Relaxed structures: Fm-3m Cu(100) on Fm-3m LuN(100)

9 cells of Cu(100) on 5 of LuN(100), with [01-1] along [01-3]; the film is strained by −1.5% and −1.5% in the plane and +1.9% along its normal. The learned potential PET-MAD placed the film on the substrate, for up to three pairs of terminations. DFT then relaxed up to 6 Å on each side of the interface, with the rest of the substrate held and the rest of the film rigid, and the same atoms of each slab alone.

The interface (Cu63Lu50N50), relaxed in r2SCAN+rVV10:
163
Lattice="3.3346 6.6692 0 -6.6692 3.3346 0 0 0 48" pbc="T T F"
N 0.001 0.001 6.848
Lu -1.666 1.668 6.848
N -3.334 3.335 6.848
N 0.001 3.335 6.848
Lu -5.001 5.002 6.848
Lu -1.666 5.002 6.848
Lu 1.668 5.002 6.848
N -3.334 6.67 6.848
N 0.001 6.67 6.848
Lu -1.666 8.337 6.848
N -1.667 1.67 9.129
Lu -6.668 3.334 9.149
Lu -3.333 3.334 9.149
Lu 0.002 3.334 9.149
N -5.002 5.004 9.129
N -1.668 5.004 9.129
N 1.667 5.004 9.129
Lu -3.333 6.668 9.149
Lu 0.001 6.668 9.149
N -1.667 8.339 9.129
N 0 0 11.489
Lu -1.667 1.667 11.489
N -3.335 3.335 11.489
N 0 3.335 11.489
Lu -5.002 5.002 11.489
Lu -1.667 5.002 11.489
Lu 1.667 5.002 11.489
N -3.335 6.669 11.489
N 0 6.669 11.489
Lu -1.667 8.336 11.489
Lu 0 0 13.847
N -1.667 1.667 13.847
Lu -3.335 3.335 13.847
Lu 0 3.335 13.847
N -5.002 5.002 13.847
N -1.667 5.002 13.847
N 1.667 5.002 13.847
Lu -3.335 6.669 13.847
Lu 0 6.669 13.847
N -1.667 8.336 13.847
N 0 0 16.205
Lu -1.667 1.667 16.205
N -3.335 3.335 16.205
N 0 3.335 16.205
Lu -5.002 5.002 16.205
Lu -1.667 5.002 16.205
Lu 1.667 5.002 16.205
N -3.335 6.669 16.205
N 0 6.669 16.205
Lu -1.667 8.336 16.205
Lu 0 0 18.563
N -1.667 1.667 18.563
Lu -3.335 3.335 18.563
Lu 0 3.335 18.563
N -5.002 5.002 18.563
N -1.667 5.002 18.563
N 1.667 5.002 18.563
Lu -3.335 6.669 18.563
Lu 0 6.669 18.563
N -1.667 8.336 18.563
N 0 0 20.921
Lu -1.667 1.667 20.921
N -3.335 3.335 20.921
N 0 3.335 20.921
Lu -5.002 5.002 20.921
Lu -1.667 5.002 20.921
Lu 1.667 5.002 20.921
N -3.335 6.669 20.921
N 0 6.669 20.921
Lu -1.667 8.336 20.921
Lu 0 0 23.279
N -1.667 1.667 23.279
Lu -3.335 3.335 23.279
Lu 0 3.335 23.279
N -5.002 5.002 23.279
N -1.667 5.002 23.279
N 1.667 5.002 23.279
Lu -3.335 6.669 23.279
Lu 0 6.669 23.279
N -1.667 8.336 23.279
Lu -1.673 1.664 25.623
N -3.339 3.339 25.642
N 0.001 3.335 25.604
Lu -4.998 4.995 25.623
Lu -1.669 5.009 25.623
Lu 1.675 5.006 25.623
N -3.328 6.666 25.643
N 0.005 6.675 25.642
N 3.332 6.664 25.643
Lu -1.667 8.337 25.64
N -1.668 1.707 27.899
Lu 0.002 3.335 27.869
N -5.038 5 27.899
N -1.627 5.006 27.898
N 1.673 4.965 27.898
N -1.664 8.338 27.941
Lu 0.002 0.004 27.97
Lu -3.33 3.334 27.969
Lu -3.336 6.67 27.97
Lu 0.001 6.667 27.969
Cu -1.464 2.069 29.945
Cu 1.47 4.609 29.943
Cu -1.266 4.803 29.942
Cu -5.396 5.203 29.946
Cu -1.657 8.344 30.071
Cu -3.605 3.792 30.615
Cu -3.041 6.233 30.616
Cu 2.896 6.388 30.616
Cu 0.455 6.952 30.614
Cu 0.005 3.34 31.627
Cu -3.298 2.124 32.2
Cu -5.438 3.367 32.202
Cu -1.206 6.656 32.207
Cu -3.344 7.896 32.208
Cu -1.061 1.214 32.268
Cu -2.114 4.419 32.27
Cu 1.084 5.463 32.269
Cu -4.536 5.608 32.267
Cu 0.574 1.694 34.032
Cu -1.636 2.781 34.031
Cu -3.853 3.893 34.022
Cu 1.661 3.905 34.035
Cu -0.55 4.992 34.034
Cu -2.793 6.13 34.023
Cu 2.798 6.148 34.023
Cu 0.562 7.208 34.022
Cu -1.653 8.347 34.017
Cu -1.099 1.121 35.853
Cu -3.322 2.232 35.853
Cu -5.545 3.344 35.853
Cu 0.012 3.344 35.853
Cu -2.211 4.455 35.853
Cu -4.434 5.567 35.853
Cu 1.124 5.567 35.853
Cu -1.099 6.678 35.853
Cu -3.322 7.79 35.853
Cu 0.568 1.677 37.644
Cu -1.655 2.788 37.644
Cu -3.878 3.9 37.644
Cu 1.68 3.9 37.644
Cu -0.543 5.012 37.644
Cu -2.767 6.123 37.644
Cu 2.791 6.123 37.644
Cu 0.568 7.235 37.644
Cu -1.655 8.346 37.644
Cu -1.101 1.119 39.453
Cu -3.324 2.23 39.453
Cu -5.547 3.342 39.453
Cu 0.01 3.342 39.453
Cu -2.213 4.453 39.453
Cu -4.436 5.565 39.453
Cu 1.122 5.565 39.453
Cu -1.101 6.676 39.453
Cu -3.324 7.788 39.453
Cu 0.567 1.674 41.208
Cu -1.656 2.785 41.208
Cu -3.879 3.897 41.208
Cu 1.678 3.897 41.208
Cu -0.545 5.008 41.208
Cu -2.768 6.12 41.208
Cu 2.79 6.12 41.208
Cu 0.567 7.231 41.208
Cu -1.656 8.343 41.208

The strained slab of Fm-3m Cu(100) alone (Cu63), relaxed in r2SCAN+rVV10:
63
Lattice="3.3346 6.6692 0 -6.6692 3.3346 0 0 0 24" pbc="T T F"
Cu 0.576 1.68 6.588
Cu -1.648 2.791 6.588
Cu -3.871 3.903 6.588
Cu 1.687 3.903 6.588
Cu -0.536 5.014 6.588
Cu -2.759 6.126 6.588
Cu 2.799 6.126 6.588
Cu 0.576 7.237 6.588
Cu -1.648 8.349 6.588
Cu -1.092 1.124 8.354
Cu -3.315 2.236 8.354
Cu -5.538 3.347 8.354
Cu 0.02 3.347 8.354
Cu -2.203 4.459 8.354
Cu -4.426 5.57 8.354
Cu 1.131 5.57 8.354
Cu -1.092 6.682 8.354
Cu -3.315 7.793 8.354
Cu 0.576 1.68 10.17
Cu -1.647 2.792 10.17
Cu -3.871 3.903 10.17
Cu 1.687 3.903 10.17
Cu -0.536 5.015 10.17
Cu -2.759 6.126 10.17
Cu 2.799 6.126 10.17
Cu 0.576 7.238 10.17
Cu -1.647 8.349 10.17
Cu -1.092 1.125 11.998
Cu -3.314 2.236 11.998
Cu -5.538 3.348 11.998
Cu 0.02 3.348 11.998
Cu -2.203 4.459 11.998
Cu -4.426 5.571 11.998
Cu 1.132 5.571 11.998
Cu -1.092 6.682 11.998
Cu -3.314 7.794 11.998
Cu 0.576 1.681 13.79
Cu -1.647 2.792 13.79
Cu -3.87 3.904 13.79
Cu 1.687 3.904 13.79
Cu -0.536 5.015 13.79
Cu -2.759 6.127 13.79
Cu 2.799 6.127 13.79
Cu 0.576 7.239 13.79
Cu -1.647 8.35 13.79
Cu -1.093 1.123 15.598
Cu -3.317 2.234 15.598
Cu -5.54 3.346 15.598
Cu 0.018 3.346 15.598
Cu -2.205 4.457 15.598
Cu -4.428 5.569 15.598
Cu 1.13 5.569 15.598
Cu -1.094 6.68 15.598
Cu -3.317 7.792 15.598
Cu 0.574 1.677 17.354
Cu -1.649 2.789 17.354
Cu -3.872 3.901 17.354
Cu 1.686 3.901 17.354
Cu -0.537 5.012 17.354
Cu -2.76 6.124 17.354
Cu 2.798 6.124 17.354
Cu 0.574 7.235 17.354
Cu -1.649 8.347 17.354
